Relaxed structures from a DFT study of Be in place of Ga at the 180° domain wall on (10-10) in wurtzite GaN

They can include metastable forms and reference structures, such as a clean host or a free molecule. Learned potentials proposed many of the starting structures, and made any amorphous part.

The defect with the wall at one place (BeGa107N108, charge -1), relaxed in r2SCAN+rVV10:
216
Lattice="10.3488 0 0 0 9.5308 0 0.0003 1.5883 24.8542" pbc="T T T"
N 2.854 2.295 0.965
Ga 4.834 2.295 0.968
N 8.029 2.295 0.963
Ga 10.01 2.295 0.965
N 2.854 5.472 0.963
Ga 4.834 5.472 0.966
N 8.03 5.472 0.958
Ga 10.011 5.472 0.958
N 2.854 8.648 0.965
Ga 4.834 8.648 0.968
N 8.029 8.649 0.963
Ga 10.01 8.648 0.965
Ga 2.227 0.706 1.84
Ga 7.402 0.706 1.839
Ga 2.227 3.884 1.84
Ga 7.402 3.884 1.838
Ga 2.227 7.06 1.84
Ga 7.402 7.059 1.838
N 0.285 0.706 1.861
N 5.46 0.706 1.862
N 0.285 3.884 1.859
N 5.46 3.884 1.861
N 0.285 7.059 1.859
N 5.46 7.059 1.861
N 2.862 0.706 3.691
Ga 4.81 0.706 3.699
N 8.037 0.706 3.69
Ga 9.985 0.706 3.699
N 2.862 3.884 3.69
Ga 4.811 3.884 3.699
N 8.037 3.884 3.689
Ga 9.985 3.884 3.698
N 2.862 7.06 3.69
Ga 4.811 7.06 3.699
N 8.037 7.06 3.689
Ga 9.985 7.059 3.698
N 0.275 2.295 4.61
Ga 2.223 2.295 4.599
N 5.45 2.295 4.611
Ga 7.398 2.295 4.598
N 0.275 5.472 4.612
Ga 2.223 5.472 4.6
N 5.45 5.472 4.611
Ga 7.398 5.472 4.599
N 0.275 8.648 4.611
Ga 2.223 8.648 4.599
N 5.45 8.648 4.611
Ga 7.398 8.648 4.598
N 2.872 2.295 6.439
N 8.046 2.295 6.439
N 2.872 5.472 6.44
N 8.046 5.472 6.439
N 2.872 8.648 6.44
N 8.046 8.648 6.439
Ga 4.814 2.295 6.458
Ga 9.988 2.295 6.459
Ga 4.814 5.472 6.459
Ga 9.988 5.472 6.46
Ga 4.814 8.648 6.459
Ga 9.988 8.648 6.46
N 0.266 0.706 7.339
Ga 2.246 0.706 7.331
N 5.441 0.706 7.337
Ga 7.421 0.706 7.33
N 0.266 3.883 7.339
Ga 2.246 3.883 7.331
N 5.441 3.883 7.337
Ga 7.421 3.883 7.331
N 0.265 7.06 7.342
Ga 2.245 7.06 7.333
N 5.441 7.06 7.339
Ga 7.421 7.06 7.332
Ga 0.335 0.707 9.29
N 2.315 0.706 9.27
Ga 5.51 0.706 9.286
N 7.49 0.706 9.27
Ga 0.335 3.883 9.29
N 2.315 3.883 9.27
Ga 5.51 3.883 9.286
N 7.49 3.883 9.27
Ga 0.335 7.06 9.294
N 2.315 7.06 9.272
Ga 5.51 7.06 9.287
N 7.49 7.06 9.272
Ga 2.939 2.295 10.161
N 4.881 2.294 10.167
Ga 8.115 2.295 10.161
N 10.057 2.295 10.173
Ga 2.939 5.471 10.161
N 4.882 5.471 10.168
Ga 8.116 5.47 10.162
N 10.057 5.47 10.175
Ga 2.939 8.649 10.161
N 4.882 8.649 10.168
Ga 8.116 8.65 10.162
N 10.057 8.651 10.175
Ga 0.355 2.295 12.026
N 2.302 2.295 11.996
Ga 5.531 2.295 12.014
N 7.477 2.295 11.997
Ga 0.355 5.464 12.028
N 2.303 5.469 11.997
Ga 5.531 5.469 12.015
N 7.478 5.469 11.999
Ga 0.355 8.656 12.028
N 2.303 8.65 11.997
Ga 5.531 8.651 12.015
N 7.478 8.651 11.999
Ga 2.934 3.88 12.928
N 4.887 3.882 12.916
Ga 8.115 3.879 12.93
N 10.064 3.877 12.936
Ga 2.935 7.06 12.919
N 4.887 7.06 12.913
Ga 8.113 7.06 12.921
N 10.063 7.06 12.917
Ga 2.934 10.24 12.928
N 4.887 10.238 12.916
Ga 8.115 10.241 12.93
N 10.064 10.242 12.936
N 2.295 3.884 14.748
N 2.3 7.06 14.746
N 7.47 7.06 14.748
N 2.295 10.236 14.748
Ga 0.342 3.85 14.808
Ga 5.522 3.872 14.764
N 7.474 3.873 14.756
Ga 0.349 7.06 14.765
Ga 5.523 7.06 14.758
Ga 5.522 10.248 14.764
N 7.474 10.247 14.756
Ga 0.342 10.27 14.808
Ga 2.887 2.295 15.708
N 4.856 2.295 15.668
Ga 8.161 2.295 15.698
Ga 2.931 5.468 15.669
N 4.885 5.47 15.663
Ga 8.11 5.468 15.669
N 10.055 5.473 15.661
N 4.885 8.65 15.663
N 10.055 8.646 15.661
Ga 2.931 8.652 15.669
Ga 8.11 8.652 15.669
N 10.096 2.295 15.778
Be 0.351 2.295 17.495
N 2.175 2.295 17.496
Ga 5.512 2.295 17.498
N 7.446 2.295 17.497
Ga 0.339 5.425 17.503
N 2.293 5.473 17.495
Ga 5.521 5.461 17.503
N 7.473 5.462 17.501
N 2.293 8.647 17.495
Ga 0.339 8.694 17.503
Ga 5.521 8.659 17.503
N 7.473 8.658 17.501
Ga 2.886 3.848 18.386
N 10.097 3.789 18.351
N 4.856 3.879 18.408
Ga 8.163 3.857 18.39
Ga 2.929 7.06 18.401
N 4.884 7.06 18.409
Ga 8.116 7.06 18.401
N 10.062 7.06 18.398
N 4.856 10.241 18.408
Ga 2.886 10.272 18.386
Ga 8.163 10.262 18.39
N 10.097 10.331 18.351
Ga 0.34 3.858 20.184
N 2.294 3.881 20.245
Ga 5.52 3.881 20.227
N 7.473 3.881 20.23
Ga 0.344 7.06 20.228
N 2.297 7.06 20.244
Ga 5.522 7.06 20.239
N 7.472 7.06 20.242
N 2.294 10.239 20.245
Ga 5.52 10.239 20.227
N 7.473 10.239 20.23
Ga 0.34 10.262 20.184
Ga 2.938 2.295 21.141
Ga 8.116 2.295 21.138
Ga 2.938 5.466 21.137
Ga 8.12 5.465 21.133
N 10.064 5.46 21.141
Ga 2.938 8.654 21.137
Ga 8.12 8.655 21.133
N 10.064 8.66 21.141
N 4.887 2.295 21.16
N 10.057 2.295 21.16
N 4.887 5.469 21.158
N 4.887 8.65 21.158
Ga 0.35 2.295 22.985
N 2.293 2.295 22.991
Ga 5.525 2.295 22.994
N 7.466 2.295 22.988
Ga 0.35 5.466 22.978
N 2.292 5.471 22.987
Ga 5.526 5.47 22.993
N 7.468 5.47 22.984
N 2.292 8.649 22.987
Ga 5.526 8.649 22.993
N 7.468 8.65 22.984
Ga 0.35 8.653 22.978
Ga 2.92 3.883 23.868
N 4.901 3.883 23.885
Ga 8.097 3.883 23.865
N 10.076 3.883 23.882
Ga 2.919 7.06 23.865
N 4.901 7.06 23.883
Ga 8.098 7.06 23.86
N 10.077 7.06 23.872
Ga 2.92 10.236 23.868
N 4.901 10.237 23.885
Ga 8.097 10.237 23.865
N 10.076 10.237 23.882

The defect with the wall at one place (BeGa107N108, charge -1), relaxed in r2SCAN+rVV10:
216
Lattice="10.3488 0 0 0 9.5308 0 0.0003 1.5883 24.8542" pbc="T T T"
N 2.853 2.294 0.976
Ga 4.834 2.294 0.99
N 8.029 2.294 0.975
Ga 10.008 2.294 0.997
N 2.854 5.471 0.974
Ga 4.834 5.471 0.989
N 8.028 5.471 0.974
Ga 10.008 5.472 0.992
N 2.854 8.648 0.974
Ga 4.834 8.648 0.989
N 8.029 8.648 0.974
Ga 10.009 8.647 0.993
N 0.287 0.704 1.878
Ga 2.229 0.704 1.865
N 5.463 0.705 1.871
Ga 7.405 0.705 1.864
N 0.287 3.885 1.877
Ga 2.228 3.884 1.865
N 5.463 3.883 1.871
Ga 7.405 3.884 1.864
N 0.287 7.059 1.876
Ga 2.229 7.06 1.865
N 5.463 7.059 1.87
Ga 7.405 7.059 1.864
N 2.868 0.703 3.702
Ga 4.814 0.703 3.718
N 8.043 0.703 3.7
Ga 9.991 0.698 3.731
N 2.868 3.885 3.702
Ga 4.814 3.885 3.718
N 8.043 3.884 3.699
Ga 9.991 3.89 3.731
N 2.869 7.059 3.7
Ga 4.815 7.059 3.717
N 8.043 7.059 3.699
Ga 9.991 7.059 3.728
N 0.284 2.294 4.619
Ga 2.233 2.294 4.624
N 5.46 2.294 4.616
Ga 7.411 2.294 4.622
N 0.283 5.476 4.638
Ga 2.232 5.474 4.633
N 5.459 5.472 4.619
Ga 7.413 5.473 4.631
N 0.283 8.642 4.638
Ga 2.232 8.644 4.633
N 5.459 8.647 4.619
Ga 7.413 8.645 4.631
N 8.047 2.293 6.449
N 2.877 2.294 6.451
Ga 4.825 2.294 6.461
Ga 9.999 2.294 6.468
N 2.874 5.481 6.459
Ga 4.825 5.482 6.467
N 8.052 5.47 6.451
Ga 10.005 5.504 6.511
N 2.873 8.638 6.459
Ga 4.825 8.637 6.467
N 8.052 8.649 6.452
Ga 10.005 8.614 6.511
N 0.292 0.707 7.365
Ga 2.237 0.702 7.372
N 5.463 0.704 7.367
Ga 7.417 0.702 7.372
N 0.293 3.88 7.365
Ga 2.237 3.886 7.372
N 5.463 3.883 7.367
Ga 7.417 3.886 7.372
Ga 2.187 7.059 7.401
N 5.491 7.059 7.372
Ga 7.46 7.059 7.411
N 0.252 7.059 7.481
N 2.874 0.696 9.205
Ga 4.827 0.695 9.207
N 8.054 0.706 9.2
Ga 10.009 0.659 9.207
N 2.875 3.891 9.205
Ga 4.827 3.893 9.207
N 8.054 3.88 9.2
Ga 10.009 3.928 9.207
N 2.902 7.059 9.201
Ga 4.836 7.059 9.202
N 8.172 7.059 9.201
Be 9.995 7.059 9.201
N 0.284 2.293 10.103
Ga 2.231 2.294 10.105
N 5.463 2.293 10.114
Ga 7.418 2.293 10.106
Ga 2.185 5.496 10.094
N 5.491 5.475 10.113
Ga 7.461 5.505 10.091
N 0.25 5.565 10.056
N 0.249 8.553 10.055
Ga 2.184 8.622 10.094
N 5.491 8.643 10.113
Ga 7.461 8.613 10.09
N 2.874 2.294 11.948
Ga 4.824 2.294 11.944
N 8.048 2.293 11.949
Ga 10.001 2.294 11.933
N 2.873 5.473 11.936
Ga 4.825 5.473 11.932
Ga 10.006 5.496 11.889
N 2.872 8.645 11.936
Ga 4.825 8.645 11.932
Ga 10.006 8.623 11.889
N 8.052 5.473 11.951
N 8.052 8.646 11.951
N 0.281 3.894 12.847
Ga 2.225 3.888 12.839
Ga 7.407 3.888 12.842
Ga 2.229 7.059 12.844
Ga 7.407 7.059 12.846
N 0.28 10.224 12.846
Ga 2.225 10.23 12.839
Ga 7.407 10.23 12.842
N 5.458 3.884 12.864
N 0.287 7.059 12.866
N 5.457 7.059 12.865
N 5.458 10.234 12.864
N 2.876 3.884 14.69
Ga 4.817 3.883 14.698
N 8.051 3.883 14.693
Ga 9.993 3.887 14.683
N 2.878 7.059 14.694
Ga 4.818 7.059 14.699
N 8.051 7.059 14.697
Ga 9.993 7.059 14.691
N 2.876 10.235 14.69
Ga 4.817 10.235 14.698
N 8.051 10.236 14.693
Ga 9.993 10.231 14.684
N 0.266 2.294 15.578
Ga 2.245 2.294 15.566
N 5.442 2.294 15.588
Ga 7.423 2.294 15.571
N 0.267 5.471 15.588
Ga 2.246 5.471 15.571
N 5.442 5.47 15.59
Ga 7.423 5.47 15.573
N 0.267 8.648 15.588
Ga 2.246 8.647 15.571
N 5.442 8.648 15.591
Ga 7.423 8.648 15.574
Ga 0.33 2.294 17.518
N 2.311 2.294 17.518
Ga 5.507 2.294 17.526
N 7.487 2.294 17.523
Ga 0.331 5.471 17.524
N 2.312 5.471 17.522
Ga 5.506 5.471 17.527
N 7.486 5.471 17.525
Ga 0.331 8.648 17.524
N 2.312 8.648 17.523
Ga 5.506 8.648 17.528
N 7.486 8.648 17.525
Ga 2.938 3.882 18.397
N 4.88 3.882 18.421
Ga 8.114 3.882 18.399
N 10.056 3.881 18.419
Ga 2.939 7.059 18.398
N 4.88 7.059 18.421
Ga 8.114 7.059 18.4
N 10.055 7.059 18.42
Ga 2.938 10.237 18.397
N 4.88 10.237 18.421
Ga 8.114 10.237 18.399
N 10.056 10.238 18.419
N 2.304 3.882 20.248
N 7.478 3.882 20.249
N 2.304 7.059 20.249
N 7.478 7.059 20.25
N 2.304 10.237 20.248
N 7.478 10.237 20.249
Ga 0.356 3.882 20.256
Ga 5.53 3.882 20.258
Ga 0.356 7.059 20.258
Ga 5.53 7.059 20.258
Ga 0.356 10.237 20.257
Ga 5.53 10.237 20.258
Ga 2.943 2.294 21.157
N 4.891 2.294 21.17
Ga 8.118 2.294 21.158
N 10.066 2.294 21.17
Ga 2.943 5.471 21.157
N 4.891 5.471 21.17
Ga 8.118 5.471 21.158
N 10.066 5.47 21.17
Ga 2.943 8.648 21.157
N 4.891 8.648 21.169
Ga 8.118 8.648 21.158
N 10.066 8.648 21.169
Ga 0.353 2.294 23.018
N 2.295 2.294 22.997
Ga 5.528 2.294 23.017
N 7.47 2.294 22.998
Ga 0.353 5.471 23.018
N 2.295 5.471 22.997
Ga 5.528 5.471 23.017
N 7.47 5.47 22.998
Ga 0.353 8.648 23.017
N 2.295 8.648 22.997
Ga 5.528 8.648 23.016
N 7.469 8.648 22.997
Ga 2.92 3.882 23.89
N 4.901 3.882 23.896
Ga 8.097 3.882 23.89
N 10.077 3.882 23.9
Ga 2.92 7.059 23.888
N 4.901 7.06 23.894
Ga 8.095 7.059 23.889
N 10.076 7.06 23.897
Ga 2.92 10.236 23.889
N 4.901 10.236 23.895
Ga 8.096 10.236 23.889
N 10.076 10.236 23.897

The defect with the wall at one place (BeGa107N108, charge -1), relaxed in r2SCAN+rVV10:
216
Lattice="10.3488 0 0 0 9.5308 0 0.0003 1.5883 24.8542" pbc="T T T"
N 2.849 2.295 0.968
Ga 4.83 2.295 0.98
N 8.024 2.295 0.967
Ga 10.004 2.295 0.981
N 2.849 5.472 0.968
Ga 4.83 5.472 0.98
N 8.024 5.472 0.967
Ga 10.004 5.471 0.981
N 2.849 8.649 0.967
Ga 4.83 8.649 0.98
N 8.024 8.649 0.967
Ga 10.004 8.649 0.98
N 0.281 0.706 1.867
Ga 2.223 0.707 1.852
N 5.456 0.707 1.866
Ga 7.397 0.707 1.852
N 0.281 3.884 1.869
Ga 2.222 3.884 1.853
N 5.456 3.884 1.867
Ga 7.398 3.884 1.853
N 0.281 7.06 1.867
Ga 2.223 7.061 1.852
N 5.456 7.061 1.865
Ga 7.397 7.061 1.851
N 2.859 0.706 3.693
Ga 4.806 0.706 3.711
N 8.033 0.706 3.693
Ga 9.981 0.706 3.714
N 2.858 3.883 3.695
Ga 4.806 3.884 3.712
N 8.033 3.883 3.695
Ga 9.981 3.883 3.717
N 2.858 7.061 3.693
Ga 4.806 7.061 3.711
N 8.033 7.061 3.693
Ga 9.981 7.061 3.713
N 0.271 2.293 4.62
Ga 2.219 2.294 4.612
N 5.446 2.294 4.615
Ga 7.395 2.294 4.611
N 0.271 5.474 4.62
Ga 2.219 5.473 4.611
N 5.446 5.473 4.615
Ga 7.395 5.473 4.611
N 0.271 8.649 4.618
Ga 2.219 8.649 4.613
N 5.445 8.649 4.615
Ga 7.393 8.649 4.611
N 2.868 2.292 6.443
N 8.044 2.293 6.444
N 2.868 5.475 6.443
N 8.044 5.474 6.444
N 2.866 8.649 6.444
N 8.043 8.649 6.441
Ga 4.809 2.292 6.47
Ga 9.987 2.288 6.48
Ga 4.809 5.475 6.47
Ga 9.987 5.478 6.48
Ga 4.807 8.649 6.47
Ga 9.986 8.649 6.477
Ga 2.235 0.705 7.347
N 5.44 0.705 7.341
Ga 7.421 0.704 7.344
N 0.265 3.883 7.339
Ga 2.243 3.883 7.336
N 5.438 3.883 7.337
Ga 7.419 3.884 7.336
Ga 2.235 7.062 7.347
N 5.44 7.061 7.341
Ga 7.421 7.063 7.344
N 0.258 0.701 7.36
N 0.258 7.066 7.36
Ga 0.333 0.673 9.337
N 2.313 0.707 9.274
Ga 5.504 0.696 9.294
N 7.487 0.696 9.277
Ga 0.335 3.883 9.294
N 2.316 3.883 9.269
Ga 5.507 3.883 9.289
N 7.484 3.883 9.27
Ga 0.333 7.094 9.337
N 2.314 7.059 9.274
Ga 5.505 7.071 9.294
N 7.487 7.071 9.277
Ga 2.935 2.292 10.157
N 4.88 2.294 10.165
Ga 8.115 2.291 10.153
N 10.051 2.296 10.16
Ga 2.935 5.474 10.157
N 4.88 5.473 10.165
Ga 8.115 5.476 10.153
N 10.051 5.471 10.16
Ga 2.892 8.649 10.2
N 4.851 8.649 10.171
Ga 8.162 8.649 10.181
N 10.09 8.649 10.279
Ga 0.345 2.249 12.006
N 2.296 2.296 11.992
Ga 5.528 2.284 12.007
N 7.477 2.286 11.996
Ga 0.345 5.518 12.006
N 2.296 5.47 11.992
Ga 5.528 5.482 12.007
N 7.477 5.481 11.996
Be 0.357 8.649 12.002
N 2.177 8.649 11.994
Ga 5.519 8.649 12.002
N 7.449 8.649 11.991
N 10.099 7.155 12.848
N 10.099 10.143 12.848
Ga 2.929 3.883 12.898
N 4.886 3.883 12.906
Ga 8.116 3.884 12.896
N 10.064 3.883 12.894
Ga 2.886 7.095 12.882
N 4.857 7.064 12.905
Ga 8.163 7.086 12.885
Ga 2.886 10.203 12.882
N 4.857 10.233 12.905
Ga 8.162 10.212 12.885
Ga 0.347 3.883 14.724
N 2.299 3.883 14.742
Ga 5.524 3.883 14.736
N 7.473 3.883 14.739
Ga 0.342 7.085 14.681
N 2.295 7.062 14.743
Ga 5.523 7.062 14.724
N 7.474 7.063 14.728
Ga 0.342 10.212 14.681
N 2.295 10.236 14.743
Ga 5.523 10.235 14.724
N 7.474 10.235 14.728
Ga 2.933 2.289 15.642
Ga 8.115 2.289 15.638
N 10.064 2.283 15.638
Ga 2.933 5.477 15.642
Ga 8.115 5.478 15.638
N 10.064 5.483 15.638
Ga 2.933 8.649 15.645
Ga 8.111 8.649 15.643
N 4.886 2.293 15.656
N 4.886 5.474 15.655
N 4.886 8.649 15.657
N 10.057 8.649 15.658
Ga 0.35 2.29 17.467
N 2.301 2.294 17.49
Ga 5.526 2.294 17.481
N 7.476 2.294 17.486
Ga 0.35 5.477 17.467
N 2.301 5.472 17.49
Ga 5.526 5.473 17.481
N 7.476 5.473 17.486
Ga 0.35 8.649 17.475
N 2.301 8.649 17.493
Ga 5.525 8.649 17.482
N 7.474 8.649 17.491
Ga 2.938 3.883 18.396
N 4.889 3.883 18.408
Ga 8.116 3.883 18.394
N 10.065 3.883 18.398
Ga 2.938 7.06 18.399
N 4.888 7.06 18.41
Ga 8.115 7.061 18.398
N 10.064 7.06 18.407
Ga 2.938 10.238 18.399
N 4.889 10.237 18.41
Ga 8.115 10.237 18.398
N 10.064 10.237 18.407
Ga 0.35 3.883 20.232
N 2.302 3.883 20.241
Ga 5.526 3.883 20.239
N 7.477 3.883 20.239
Ga 0.351 7.06 20.237
N 2.302 7.06 20.244
Ga 5.525 7.06 20.24
N 7.476 7.06 20.242
Ga 0.351 10.238 20.237
N 2.302 10.238 20.244
Ga 5.525 10.237 20.24
N 7.476 10.237 20.242
Ga 2.943 2.296 21.149
Ga 8.119 2.296 21.148
Ga 2.943 5.471 21.149
Ga 8.119 5.471 21.148
Ga 2.943 8.649 21.149
Ga 8.118 8.649 21.149
N 4.891 2.295 21.163
N 10.065 2.296 21.161
N 4.891 5.471 21.163
N 10.065 5.471 21.161
N 4.89 8.649 21.163
N 10.065 8.649 21.162
Ga 0.351 2.296 23.003
N 2.293 2.295 22.991
Ga 5.525 2.295 23.005
N 7.468 2.295 22.99
Ga 0.351 5.471 23.003
N 2.293 5.471 22.991
Ga 5.525 5.472 23.005
N 7.468 5.472 22.99
Ga 0.351 8.649 23.004
N 2.293 8.649 22.991
Ga 5.525 8.649 23.005
N 7.467 8.649 22.991
Ga 2.919 3.883 23.879
N 4.899 3.883 23.89
Ga 8.094 3.884 23.878
N 10.074 3.883 23.89
Ga 2.919 7.06 23.879
N 4.899 7.06 23.89
Ga 8.094 7.06 23.878
N 10.074 7.06 23.889
Ga 2.919 10.237 23.878
N 4.899 10.237 23.889
Ga 8.094 10.237 23.878
N 10.074 10.237 23.889

The defect with the wall at one place (BeGa107N108, charge -1), relaxed in r2SCAN+rVV10:
216
Lattice="10.3488 0 0 0 9.5308 0 0.0003 1.5883 24.8542" pbc="T T T"
N 2.846 2.295 0.969
Ga 4.827 2.295 0.981
N 8.021 2.295 0.966
Ga 10.001 2.295 0.981
N 2.846 5.471 0.969
Ga 4.827 5.472 0.981
N 8.021 5.471 0.966
Ga 10.001 5.471 0.981
N 2.846 8.649 0.968
Ga 4.827 8.649 0.98
N 8.021 8.649 0.966
Ga 10.001 8.649 0.98
N 0.277 0.706 1.868
Ga 2.219 0.706 1.854
N 5.452 0.706 1.867
Ga 7.394 0.706 1.852
N 0.277 3.883 1.871
Ga 2.219 3.883 1.856
N 5.452 3.883 1.868
Ga 7.394 3.883 1.853
N 0.277 7.06 1.868
Ga 2.219 7.06 1.854
N 5.452 7.06 1.867
Ga 7.394 7.06 1.851
N 2.852 0.706 3.696
Ga 4.799 0.706 3.71
N 8.027 0.706 3.693
Ga 9.974 0.706 3.713
N 2.851 3.883 3.699
Ga 4.798 3.883 3.711
N 8.027 3.883 3.695
Ga 9.975 3.883 3.717
N 2.852 7.061 3.696
Ga 4.799 7.06 3.71
N 8.027 7.06 3.693
Ga 9.974 7.061 3.712
N 0.264 2.293 4.622
Ga 2.215 2.293 4.622
N 5.439 2.294 4.616
Ga 7.391 2.294 4.617
N 0.264 5.474 4.622
Ga 2.215 5.474 4.622
N 5.44 5.472 4.616
Ga 7.391 5.472 4.617
N 0.264 8.649 4.62
Ga 2.215 8.649 4.621
N 5.439 8.649 4.615
Ga 7.391 8.649 4.616
N 8.026 2.293 6.447
N 8.026 5.473 6.447
N 8.024 8.649 6.447
N 2.85 2.29 6.454
Ga 4.8 2.293 6.463
Ga 9.978 2.287 6.474
N 2.85 5.476 6.454
Ga 4.8 5.474 6.463
Ga 9.978 5.479 6.474
N 2.851 8.649 6.451
Ga 4.8 8.649 6.462
Ga 9.977 8.649 6.471
N 0.26 0.7 7.386
Ga 2.205 0.7 7.382
N 5.436 0.706 7.37
Ga 7.385 0.705 7.369
N 0.264 3.883 7.367
Ga 2.209 3.883 7.367
N 5.439 3.883 7.366
Ga 7.386 3.883 7.363
N 0.26 7.066 7.386
Ga 2.205 7.066 7.382
N 5.435 7.061 7.37
Ga 7.385 7.061 7.369
N 2.849 0.692 9.212
Ga 4.788 0.699 9.225
N 8.037 0.705 9.192
N 2.865 3.883 9.194
Ga 4.805 3.883 9.221
N 8.036 3.883 9.191
Ga 9.98 3.883 9.224
N 2.849 7.075 9.212
Ga 4.788 7.067 9.225
N 8.037 7.061 9.192
Ga 9.986 0.673 9.267
Ga 9.986 7.094 9.266
N 0.256 2.296 10.086
Ga 2.231 2.293 10.086
N 5.433 2.292 10.089
Ga 7.415 2.291 10.082
N 0.256 5.47 10.087
Ga 2.231 5.473 10.086
N 5.433 5.475 10.089
Ga 7.415 5.476 10.082
Ga 2.162 8.649 10.149
N 5.433 8.649 10.086
Ga 7.416 8.649 10.088
N 0.214 8.649 10.206
Ga 0.33 2.247 12.035
N 2.316 2.296 12.021
Ga 5.512 2.285 12.036
N 7.496 2.283 12.02
Ga 0.33 5.52 12.035
N 2.316 5.471 12.021
Ga 5.512 5.482 12.036
N 7.496 5.484 12.02
Be 0.386 8.649 12.034
Ga 5.498 8.649 12.033
N 7.457 8.649 12.017
N 2.212 8.649 12.061
N 10.109 7.165 12.846
N 10.109 10.133 12.846
Ga 2.94 3.883 12.89
N 4.887 3.883 12.911
Ga 8.126 3.883 12.884
N 10.064 3.883 12.896
Ga 2.905 7.085 12.885
N 4.86 7.062 12.912
Ga 8.182 7.091 12.865
Ga 2.905 10.213 12.885
N 4.86 10.235 12.912
Ga 8.182 10.207 12.865
Ga 0.36 3.883 14.728
N 2.31 3.883 14.741
Ga 5.539 3.883 14.742
N 7.484 3.883 14.735
Ga 0.357 7.087 14.683
N 2.307 7.059 14.749
Ga 5.542 7.062 14.73
N 7.49 7.063 14.719
Ga 0.356 10.211 14.683
N 2.307 10.238 14.749
Ga 5.542 10.235 14.73
N 7.49 10.234 14.719
Ga 2.942 2.291 15.643
Ga 8.125 2.288 15.631
N 10.074 2.283 15.634
Ga 2.942 5.476 15.643
Ga 8.125 5.478 15.631
N 10.074 5.484 15.634
Ga 2.943 8.649 15.644
Ga 8.122 8.649 15.637
N 4.897 2.292 15.655
N 4.897 5.474 15.655
N 4.898 8.649 15.655
N 10.068 8.649 15.656
Ga 0.358 2.289 17.465
N 2.309 2.295 17.491
Ga 5.535 2.294 17.482
N 7.485 2.293 17.482
Ga 0.358 5.477 17.465
N 2.309 5.471 17.491
Ga 5.535 5.473 17.482
N 7.485 5.473 17.482
Ga 0.359 8.649 17.474
N 2.31 8.649 17.493
Ga 5.534 8.649 17.482
N 7.482 8.649 17.486
Ga 2.945 3.883 18.397
N 4.896 3.883 18.407
Ga 8.123 3.883 18.39
N 10.072 3.883 18.395
Ga 2.945 7.06 18.399
N 4.896 7.06 18.409
Ga 8.122 7.061 18.394
N 10.071 7.06 18.405
Ga 2.945 10.237 18.399
N 4.896 10.237 18.409
Ga 8.122 10.237 18.394
N 10.071 10.237 18.405
Ga 0.355 3.883 20.23
N 2.306 3.883 20.241
Ga 5.531 3.883 20.238
N 7.482 3.883 20.236
Ga 0.355 7.06 20.236
N 2.307 7.06 20.243
Ga 5.53 7.06 20.24
N 7.481 7.06 20.239
Ga 0.355 10.238 20.236
N 2.307 10.237 20.243
Ga 5.53 10.237 20.24
N 7.481 10.237 20.239
Ga 2.947 2.295 21.149
Ga 8.122 2.295 21.145
Ga 2.947 5.471 21.149
Ga 8.122 5.471 21.145
Ga 2.947 8.649 21.149
Ga 8.122 8.648 21.147
N 4.894 2.295 21.162
N 10.069 2.296 21.159
N 4.894 5.471 21.162
N 10.069 5.47 21.159
N 4.894 8.649 21.163
N 10.069 8.649 21.16
Ga 0.351 2.296 23.003
N 2.294 2.295 22.991
Ga 5.526 2.295 23.005
N 7.469 2.295 22.988
Ga 0.352 5.471 23.003
N 2.294 5.471 22.991
Ga 5.526 5.471 23.005
N 7.469 5.471 22.988
Ga 0.352 8.648 23.004
N 2.294 8.648 22.991
Ga 5.526 8.648 23.006
N 7.468 8.648 22.989
Ga 2.918 3.883 23.879
N 4.899 3.883 23.89
Ga 8.094 3.883 23.877
N 10.074 3.883 23.89
Ga 2.918 7.06 23.879
N 4.899 7.06 23.89
Ga 8.094 7.06 23.877
N 10.074 7.059 23.889
Ga 2.918 10.237 23.879
N 4.899 10.237 23.89
Ga 8.094 10.237 23.876
N 10.074 10.238 23.889
